Relaxed point defects in Ag2Al2Se3S (C2)

Each is one defect in a periodic cell, named by the atoms that it adds and removes. Nearby atoms may have rearranged, and its site needn't be the most stable one. Unless it was free, the lattice is the bulk crystal's, which may come from another functional.

Al in place of one Se atom (Ag12Al13S6Se17, charge +5), loosely relaxed in r2SCAN:
48
Lattice="-3.3348 8.9735 -5.1742 3.3348 8.9735 5.1742 5.5535 0 -10.3734" pbc="T T T"
Se 3.412 7.218 -11.909
Ag 1.452 8.761 -11.285
Se 5.484 10.198 -10.458
Se 5.207 16.162 -10.442
Ag 3.773 6.006 -9.533
Ag 3.749 11.631 -9.161
Al 5.845 2.362 -9.134
Al 1.871 13.413 -9.066
Se 1.62 10.266 -8.976
Al 6.151 14.903 -8.638
Al 6.025 8.859 -8.51
S 4.088 13.843 -7.952
S 4.208 7.683 -7.733
S 4.354 1.761 -7.613
Al 2.386 2.84 -7.294
Al 2.357 8.849 -7.092
Al 2.44 15.183 -6.959
Se 6.565 10.446 -6.794
Se 0.747 13.343 -6.843
Se 0.616 7.295 -6.585
Ag 4.511 12.024 -6.184
Ag -1.62 8.59 -6.102
Ag 4.467 6.247 -5.674
Se 2.934 4.142 -5.184
Se 2.791 10.257 -5.22
Se 2.878 16.302 -4.999
Ag 7.162 9.399 -4.486
Ag 1.071 5.967 -4.288
Ag 0.97 11.975 -4.302
Se -0.992 10.231 -3.969
Se 5.153 13.285 -3.887
Se 5.202 7.603 -3.652
Al 3.079 2.673 -3.194
Al 3.229 9.015 -3.225
Al 3.434 14.773 -3.209
S 1.479 13.777 -2.664
S 1.26 1.636 -2.57
S 1.456 7.784 -2.602
Al 0.235 15.571 -2.257
Al -0.544 2.98 -2.132
Al -0.482 8.848 -2.051
Se 3.954 10.388 -1.404
Ag 1.918 5.79 -1.144
Ag 1.801 11.859 -0.996
Se 0.008 4.217 -0.147
Ag 4.091 8.827 0.848
Se 2.079 7.197 1.236
Se 2.307 13.358 1.174

Al in place of one Se atom (Ag12Al13S6Se17, charge -1), relaxed in r2SCAN:
48
Lattice="-3.3348 8.9735 -5.1742 3.3348 8.9735 5.1742 5.5535 0 -10.3734" pbc="T T T"
Se 3.127 7.432 -11.914
Se 3.4 13.283 -11.697
Ag 1.145 8.967 -10.935
Al 5.519 4.148 -10.373
Se 5.515 9.995 -10.37
Se 5.52 16.129 -10.37
Ag 4.251 6.221 -9.79
Ag 3.85 11.886 -9.501
Se 1.929 4.495 -8.898
Se 1.713 10.428 -8.819
Al 5.986 8.769 -8.367
Al 5.914 14.803 -8.426
Al 5.96 2.842 -8.317
S 4.127 1.615 -7.658
S 4.121 7.665 -7.695
S 4.076 13.658 -7.702
Al 2.333 2.877 -7.165
Al 2.29 8.862 -7.111
Al 2.193 14.8 -7.141
Se 6.567 10.342 -6.698
Se 0.479 7.368 -6.637
Ag 4.685 5.868 -5.947
Ag -1.543 9 -5.923
Ag 4.653 11.97 -5.832
Se 2.747 4.16 -5.182
Se 2.741 10.193 -5.18
Se 2.753 16.045 -5.183
Ag 0.829 11.975 -4.521
Ag 0.811 5.868 -4.408
Ag 7.039 9.011 -4.45
Se 5.02 7.372 -3.727
Se -1.08 10.335 -3.673
Al 3.204 8.86 -3.253
Al 3.159 2.879 -3.198
Al 3.304 14.798 -3.224
S 1.367 1.619 -2.703
S 1.377 7.661 -2.661
S 1.421 13.659 -2.659
Al -0.473 2.847 -2.058
Al -0.492 8.767 -2.002
Al -0.421 14.806 -1.943
Se 3.569 4.497 -1.465
Se 3.781 10.425 -1.544
Ag 1.633 11.868 -0.872
Ag 1.249 6.214 -0.559
Ag 4.374 8.972 0.572
Se 2.091 13.282 1.317
Se 2.376 7.443 1.548

Al in place of one Se atom (Ag12Al13S6Se17, charge -3), loosely relaxed in r2SCAN:
48
Lattice="-3.3348 8.9735 -5.1742 3.3348 8.9735 5.1742 5.5535 0 -10.3734" pbc="T T T"
Se 3.325 7.231 -11.983
Al 3.407 13.249 -11.824
Ag 1.469 8.977 -11.138
Se 5.496 9.898 -10.439
Ag 3.993 6.029 -9.72
Ag 3.182 12.985 -9.393
Se 1.935 4.427 -8.904
Se 1.913 10.425 -8.912
Al 5.911 14.665 -8.624
Al 6.102 8.701 -8.529
Al 5.988 2.659 -8.318
S 4.021 1.489 -7.902
S 4.297 7.589 -7.698
S 4.265 13.773 -7.294
Al 2.306 2.79 -7.173
Al 2.479 8.849 -7.197
Al 2.331 14.88 -7.035
Se 6.68 10.287 -6.804
Se 0.707 7.343 -6.686
Se 0.532 13.334 -6.617
Ag -1.254 8.969 -6.073
Ag 5.112 5.934 -5.791
Ag 4.758 11.744 -5.737
Se 2.826 4.098 -5.23
Se 2.776 10.11 -5.177
Se 2.831 16.276 -5.148
Ag 7.038 8.759 -4.654
Ag 0.942 5.809 -4.48
Ag 0.956 11.998 -4.279
Se -0.988 10.229 -3.792
Se 5.003 7.423 -3.58
Al 3.349 2.859 -3.267
Al 3.403 14.859 -3.301
Al 3.197 8.894 -3.139
S 1.491 1.696 -2.667
S 1.437 7.543 -2.644
S 1.638 13.745 -2.615
Al -0.4 2.824 -2.053
Al -0.417 8.7 -2.047
Al -0.339 14.799 -1.983
Se 3.589 10.608 -1.543
Ag 1.763 5.898 -0.637
Ag 0.082 12.562 -0.258
Se 0.203 16.234 -0.05
Se 0.038 3.967 -0.029
Ag 4.293 9.167 0.512
Se 2.236 13.21 1.33
Se 2.497 7.438 1.374

Al in place of one Se atom (Ag12Al13S6Se17, charge +2, atomic moments summing to 0.5 μB), loosely relaxed in r2SCAN:
48
Lattice="-3.3348 8.9735 -5.1742 3.3348 8.9735 5.1742 5.5535 0 -10.3734" pbc="T T T"
Se 3.338 7.333 -11.869
Ag 1.34 8.896 -11.243
Se 5.373 10.314 -10.52
Se 5.496 4.083 -10.408
Se 5.241 16 -10.415
Ag 3.808 6.021 -9.563
Ag 3.597 12.022 -9.439
Al 5.511 1.991 -9.214
Se 1.85 4.323 -8.858
Se 1.685 10.284 -8.863
Al 5.938 8.979 -8.6
Al 6.058 14.806 -8.442
S 4.267 7.71 -7.727
S 4.212 13.722 -7.707
S 4.451 2.225 -7.178
Al 2.401 8.857 -7.051
Al 2.362 14.906 -7.132
Al 2.254 2.922 -6.977
Se 6.556 10.471 -6.866
Se 0.588 7.328 -6.625
Se 0.604 13.351 -6.619
Ag 5.809 6.411 -6.058
Ag -1.663 8.62 -6.081
Al 5.164 4.031 -5.866
Ag 4.568 11.957 -5.895
Se 2.761 10.201 -5.114
Se 2.857 16.163 -5.148
Se 2.784 4.235 -5.006
Ag 7.053 9.184 -4.6
Ag 0.86 11.977 -4.353
Ag 0.943 6.118 -4.283
Se -1.085 10.243 -3.937
Se 5.135 7.518 -3.666
Al 3.407 14.8 -3.252
Al 3.269 8.928 -3.163
Al 3.236 2.802 -3.098
S 1.349 1.681 -2.554
S 1.483 13.771 -2.644
S 1.433 7.785 -2.5
Al 0.289 15.601 -2.276
Al -0.482 2.965 -2.091
Al -0.499 8.889 -2.063
Se 3.904 10.312 -1.304
Ag 1.788 5.774 -0.997
Ag 1.84 11.887 -0.915
Ag 4.253 8.722 0.995
Se 2.054 7.281 1.277
Se 2.295 13.392 1.274

Al in place of one Se atom (Ag12Al13S6Se17, charge +4, atomic moments summing to 0.6 μB), loosely relaxed in r2SCAN:
48
Lattice="-3.3348 8.9735 -5.1742 3.3348 8.9735 5.1742 5.5535 0 -10.3734" pbc="T T T"
Se 3.432 7.284 -11.88
Ag 1.429 8.771 -11.254
Se 5.234 16.146 -10.397
Ag 3.746 5.985 -9.556
Al 1.998 13.416 -9.351
Al 5.819 2.352 -9.104
Ag 3.82 11.625 -9.11
Se 1.629 10.249 -8.981
Al 6.026 8.861 -8.515
Al 6.138 14.896 -8.545
S 4.184 7.709 -7.784
S 4.191 13.842 -7.812
S 4.321 1.784 -7.584
Al 2.34 2.867 -7.24
Al 2.328 8.852 -7.113
Al 2.458 15.138 -7.02
Se 0.775 13.344 -6.945
Se 6.612 10.404 -6.774
Se 0.598 7.281 -6.604
Ag -1.625 8.596 -6.098
Ag 4.54 11.928 -6.137
Ag 4.404 6.26 -5.761
Se 2.779 4.15 -5.184
Se 2.75 10.229 -5.212
Se 2.831 16.283 -5.04
Ag 7.153 9.376 -4.432
Ag 0.924 12.05 -4.448
Ag 1.011 6.026 -4.26
Se -0.993 10.26 -3.951
Se 5.126 13.277 -3.871
Se 5.194 7.595 -3.684
Al 3.109 2.695 -3.262
Al 3.241 8.989 -3.224
Al 3.403 14.78 -3.243
S 1.454 13.766 -2.683
S 1.303 1.647 -2.555
S 1.464 7.787 -2.557
Al 0.217 15.553 -2.219
Al -0.515 2.961 -2.119
Al -0.453 8.888 -2.03
Se 3.939 10.36 -1.4
Ag 1.959 5.746 -1.148
Ag 1.873 11.918 -0.981
Se 0.009 4.206 -0.13
Se -0.008 10.229 -0.077
Ag 4.091 8.826 0.902
Se 2.292 13.37 1.23
Se 2.075 7.179 1.257

Al in place of one Se atom (Ag12Al13S6Se17, charge -2, atomic moments summing to 0.4 μB), relaxed in r2SCAN:
48
Lattice="-3.3348 8.9735 -5.1742 3.3348 8.9735 5.1742 5.5535 0 -10.3734" pbc="T T T"
Al 3.365 13.285 -11.863
Se 3.376 7.339 -11.847
Ag 1.405 9.031 -11.146
Ag 3.989 6.014 -9.623
Ag 3.058 12.817 -9.446
Se 1.942 4.408 -8.937
Se 1.886 10.395 -8.899
Al 5.993 2.781 -8.473
Al 6.121 8.677 -8.443
Al 6.048 14.846 -8.437
S 4.085 1.578 -7.893
S 4.316 7.558 -7.626
S 4.287 13.777 -7.469
Al 2.302 2.794 -7.186
Al 2.496 8.84 -7.161
Al 2.37 14.896 -7.072
Se 6.696 10.287 -6.765
Se 0.689 7.368 -6.695
Se 0.582 13.332 -6.646
Ag -1.309 8.96 -6.03
Ag 4.746 11.809 -5.836
Ag 4.861 5.697 -5.735
Se 2.691 4.091 -5.195
Se 2.816 10.13 -5.179
Se 2.849 16.267 -5.173
Ag 7.056 8.835 -4.564
Ag 0.827 5.867 -4.468
Ag 0.981 11.988 -4.328
Se -0.984 10.281 -3.778
Se 5.03 7.387 -3.655
Al 3.319 2.839 -3.259
Al 3.456 14.875 -3.322
Al 3.242 8.875 -3.17
S 1.463 1.67 -2.666
S 1.439 7.579 -2.656
S 1.73 13.694 -2.637
Al -0.427 2.826 -2.121
Al -0.368 8.787 -2.018
Al -0.158 14.722 -1.903
Se 3.645 10.531 -1.527
Ag 1.853 5.928 -0.714
Ag 0.034 12.507 -0.394
Se 0.034 4.047 -0.152
Se 0.029 9.92 0.004
Se 0.174 16.218 0.009
Ag 4.227 9.058 0.567
Se 2.132 13.224 1.278
Se 2.453 7.299 1.473

Al in place of one Ag atom (Ag11Al13S6Se18, charge +2), loosely relaxed in r2SCAN:
48
Lattice="-3.3348 8.9735 -5.1742 3.3348 8.9735 5.1742 5.5535 0 -10.3734" pbc="T T T"
Se 3.137 7.53 -11.76
Se 3.328 13.353 -11.809
Al 1.288 8.939 -11.053
Se 5.507 4.142 -10.294
Ag 3.695 5.957 -9.574
Ag 3.727 11.945 -9.588
Se 1.674 10.264 -9.048
Al 6.062 2.853 -8.356
Al 6.066 8.872 -8.419
Al 5.944 14.868 -8.434
S 4.201 7.712 -7.828
S 4.14 13.692 -7.777
S 4.201 1.55 -7.555
Al 2.292 14.871 -7.253
Al 2.25 2.848 -7.104
Al 2.363 8.808 -7.149
Se 0.571 13.319 -6.666
Se 0.548 7.364 -6.644
Se 6.656 10.334 -6.622
Ag 4.641 5.973 -6.033
Ag -1.486 8.947 -6.019
Ag 4.611 11.89 -6.034
Se 2.897 16.276 -5.277
Se 2.771 4.215 -5.225
Se 2.73 10.169 -5.23
Ag 0.915 5.973 -4.375
Ag 7.052 8.958 -4.387
Ag 0.918 11.953 -4.358
Se 4.988 7.402 -3.793
Se 5.058 13.283 -3.769
Se -1.084 10.332 -3.742
Al 3.192 2.919 -3.285
Al 3.166 8.869 -3.251
Al 3.331 14.851 -3.227
S 1.431 13.762 -2.663
S 1.391 1.761 -2.591
S 1.336 7.703 -2.555
Al -0.436 14.871 -1.976
Al -0.474 2.892 -1.923
Al -0.433 8.957 -1.917
Se 3.799 10.34 -1.455
Ag 1.836 5.884 -0.804
Ag 1.866 12.064 -0.806
Se 0.051 10.226 0.028
Se 0.003 16.173 -0.005
Ag 4.244 8.986 0.817
Se 2.275 7.35 1.408
Se 2.225 13.408 1.524

Al in place of one Ag atom (Ag11Al13S6Se18, charge +1, atomic moments summing to 0.5 μB), relaxed in r2SCAN:
48
Lattice="-3.3348 8.9735 -5.1742 3.3348 8.9735 5.1742 5.5535 0 -10.3734" pbc="T T T"
Se 3.16 7.524 -11.772
Se 3.329 13.381 -11.793
Al 1.057 8.909 -11.255
Se 5.558 16.195 -10.354
Se 5.574 10.194 -10.332
Ag 3.682 5.976 -9.593
Ag 3.673 11.909 -9.581
Se 1.641 10.217 -9.08
Al 6.095 2.987 -8.438
Al 6.06 8.862 -8.396
Al 5.965 14.887 -8.405
S 4.194 7.705 -7.804
S 4.15 13.684 -7.794
S 4.266 1.79 -7.721
Al 2.333 8.812 -7.173
Al 2.301 14.833 -7.179
Al 2.319 2.895 -7.142
Se 0.554 13.287 -6.682
Se 0.536 7.342 -6.633
Se 6.674 10.334 -6.607
Ag 4.627 5.979 -5.99
Ag -1.471 8.959 -6.005
Ag 4.621 11.899 -6.037
Se 2.763 4.215 -5.203
Se 2.752 10.163 -5.24
Se 2.8 16.072 -5.139
Ag 0.921 5.988 -4.352
Ag 0.94 11.967 -4.379
Ag 7.052 8.982 -4.305
Se 5.045 13.303 -3.767
Se 5.012 7.379 -3.739
Se -1.081 10.378 -3.745
Al 3.214 2.866 -3.298
Al 3.21 8.888 -3.251
Al 3.254 14.762 -3.163
S 1.383 1.736 -2.613
S 1.358 7.751 -2.572
S 1.385 13.663 -2.545
Al -0.459 2.897 -1.943
Al -0.456 8.953 -1.934
Al -0.434 14.875 -1.934
Se 3.877 10.354 -1.468
Ag 1.893 5.958 -0.845
Ag 1.879 11.955 -0.732
Se 0.009 4.244 -0.02
Ag 4.291 8.94 0.776
Se 2.282 7.351 1.437
Se 2.228 13.406 1.508

One Ag vacancy (Ag23Al24S12Se36, charge -1), relaxed in r2SCAN:
95
Lattice="8.8884 8.9735 -5.1992 8.8884 -8.9735 -5.1992 -6.6697 -5.9823 -10.3484" pbc="T T T"
S 9.765 -4.275 -18.059
Al 7.909 -9.033 -17.466
Al 7.932 -3.11 -17.517
Se 6.114 -10.568 -17.014
Se 6.104 -4.586 -17.002
Ag 4.087 -8.993 -16.366
Ag 4.084 -3.004 -16.371
Se 8.496 -7.722 -15.577
Se 8.32 -1.779 -15.555
Ag 6.589 -6.068 -14.779
Ag 12.483 -3.082 -14.729
Ag 6.473 -0.028 -14.738
Se 10.478 -4.703 -14.225
Se 4.48 -7.577 -14.104
Se 4.436 -1.598 -14.093
Al 2.637 -12.077 -13.585
Al 2.691 -6.077 -13.599
Al 8.823 -3.121 -13.624
Al 2.681 -0.054 -13.548
S 6.945 -10.219 -12.966
S 0.838 -7.229 -12.959
S 6.938 -4.24 -12.989
S 0.83 -1.253 -12.968
S 13.04 -1.261 -12.999
S 6.91 1.752 -12.965
Al 11.173 -6.048 -12.395
Al 5.092 -9.075 -12.336
Al -1.011 -6.072 -12.32
Al 5.107 -3.08 -12.341
Al 11.201 -0.107 -12.338
Al 5.025 2.878 -12.328
Se 3.328 -10.592 -11.821
Se -2.793 -7.583 -11.81
Se 9.439 -7.606 -11.825
Se 3.325 -4.597 -11.826
Se 9.424 -1.62 -11.838
Se 3.149 1.518 -11.844
Ag 1.3 -9.011 -11.181
Ag -4.833 -6.006 -11.158
Ag 7.416 -6.011 -11.219
Ag 1.31 -2.999 -11.167
Ag 13.519 -3.004 -11.191
Ag 7.397 -0.026 -11.203
Se 5.554 -7.767 -10.375
Se -0.549 -4.773 -10.363
Se 11.662 -4.776 -10.407
Se 5.527 -1.77 -10.378
Se 11.671 1.198 -10.385
Se 5.541 4.206 -10.385
Ag 3.654 0.066 -9.684
Ag 3.694 -6.01 -9.552
Ag 9.82 -3.023 -9.563
Ag 9.817 2.964 -9.572
Ag -2.417 -3.008 -9.548
Ag 15.948 0.016 -9.507
Se 1.66 -7.591 -8.904
Se -4.432 -4.581 -8.907
Se 7.776 -4.601 -8.935
Se 1.689 -1.593 -8.905
Se 13.91 -1.611 -8.93
Se 7.78 1.389 -8.933
Al 6.003 -9.071 -8.417
Al -0.125 -6.077 -8.4
Al 6.003 -3.075 -8.43
Al -0.115 -0.069 -8.439
Al 12.146 -0.09 -8.417
Al 5.984 2.902 -8.434
S 10.277 -7.218 -7.794
S 4.164 -4.238 -7.776
S 10.282 -1.24 -7.797
S 4.148 1.741 -7.786
S 10.275 4.739 -7.804
Al 8.423 -6.071 -7.154
Al 8.434 -0.085 -7.164
Al 2.314 -3.076 -7.149
Al 8.428 5.889 -7.148
Se 6.655 -1.602 -6.656
Se 6.646 4.369 -6.659
Se 6.661 -7.606 -6.636
Se 0.541 -4.6 -6.635
Ag 4.639 -6.009 -6.001
Ag -1.498 -3.024 -5.994
Ag 4.626 -0.012 -6.014
Se 8.893 -4.768 -5.205
Se 2.783 -1.789 -5.182
Se 8.894 1.211 -5.204
Se 8.874 7.186 -5.2
Ag 7.032 -3.018 -4.387
Ag 0.922 -0.026 -4.363
Ag 7.034 2.969 -4.386
Se 5.017 -4.609 -3.731
Se -1.107 -1.614 -3.727
Se 5.004 1.385 -3.74
Al 3.246 -3.09 -3.229
Al 3.234 2.918 -3.239
